Relaxed structures: InAs0.25P0.75/In0.3125Al0.6875As0.5P0.5 on InP(001)

Each layer is strained to the substrate's lattice, and an alloy is one quasirandom cell.

A superlattice of the two layers (Al15As18In33P30), relaxed in r2SCAN:
96
Lattice="8.3226 0 0 0 8.3226 0 0 0 34.4087" pbc="T T T"
In 8.316 8.257 0.748
In 0.026 4.215 0.789
In 4.179 8.273 0.772
In 4.148 4.202 0.856
P 6.251 8.283 2.248
P 2.072 4.181 2.314
P 6.261 4.195 2.268
As 2.081 8.305 2.307
In 6.218 2.075 3.698
In 2.115 2.121 3.792
In 2.08 6.203 3.842
In 6.249 6.242 3.782
P 4.19 2.086 5.258
As 8.303 2.083 5.278
P 4.179 6.234 5.268
P 8.311 6.235 5.277
In 4.175 4.165 6.746
In 4.168 8.316 6.733
In 8.315 4.206 6.793
In 8.321 8.274 6.781
P 2.094 4.185 8.234
P 6.233 4.186 8.239
P 2.093 8.297 8.225
P 6.234 8.296 8.23
In 2.079 2.075 9.661
In 6.245 2.08 9.651
In 2.085 6.247 9.75
In 6.24 6.24 9.74
As 4.169 2.076 11.213
As 8.315 2.084 11.224
P 4.171 6.247 11.211
P 8.314 6.238 11.227
In 4.168 4.208 12.713
In 4.212 8.276 12.727
In 8.268 8.285 12.741
In 8.315 4.199 12.76
P 2.105 4.183 14.19
P 6.216 4.17 14.214
As 2.087 8.307 14.233
P 6.231 8.313 14.275
In 2.147 2.141 15.694
In 6.172 2.109 15.719
In 2.102 6.187 15.741
In 6.216 6.213 15.728
As 0.018 2.198 17.191
P 8.322 6.134 17.162
P 4.158 6.234 17.247
P 4.136 2.097 17.292
Al 4.109 4.196 18.524
In 0.023 8.274 18.541
Al 4.137 8.297 18.501
Al 0.055 4.23 18.554
As 6.237 4.186 19.802
P 6.12 8.312 19.799
P 2.088 4.29 19.865
P 2.204 8.217 19.894
In 2.118 2.088 21.229
In 6.197 2.033 21.284
Al 2.087 6.265 21.274
In 6.228 6.304 21.339
P 0.118 6.369 22.647
As 0.015 1.968 22.754
As 4.04 6.252 22.803
As 4.138 2.074 22.881
In 0.021 4.236 24.074
Al 4.141 4.18 24.143
Al 0.073 8.254 24.118
Al 4.094 8.306 24.195
As 6.153 4.182 25.533
P 2.061 8.305 25.495
As 6.263 8.296 25.466
As 2.17 4.171 25.568
Al 2.055 2.021 26.792
Al 6.261 2.072 26.832
Al 2.101 6.295 26.827
Al 6.215 6.249 26.867
P 0.014 6.164 28.019
P 0.024 2.157 28.051
P 4.141 6.279 28.135
As 4.129 2.041 28.17
Al 0.073 4.182 29.348
Al 4.082 4.231 29.406
In 0.013 8.304 29.432
Al 4.137 8.25 29.509
As 6.256 4.179 30.599
P 2.059 4.274 30.73
P 2.156 8.207 30.85
P 6.154 8.299 30.761
In 2.098 2.105 32.149
In 6.22 2.087 32.16
Al 2.038 6.218 32.182
In 6.287 6.228 32.219
P 0.113 6.224 33.607
As 4.057 6.203 33.6
As 4.159 2.106 33.73
As 8.321 2.086 33.686
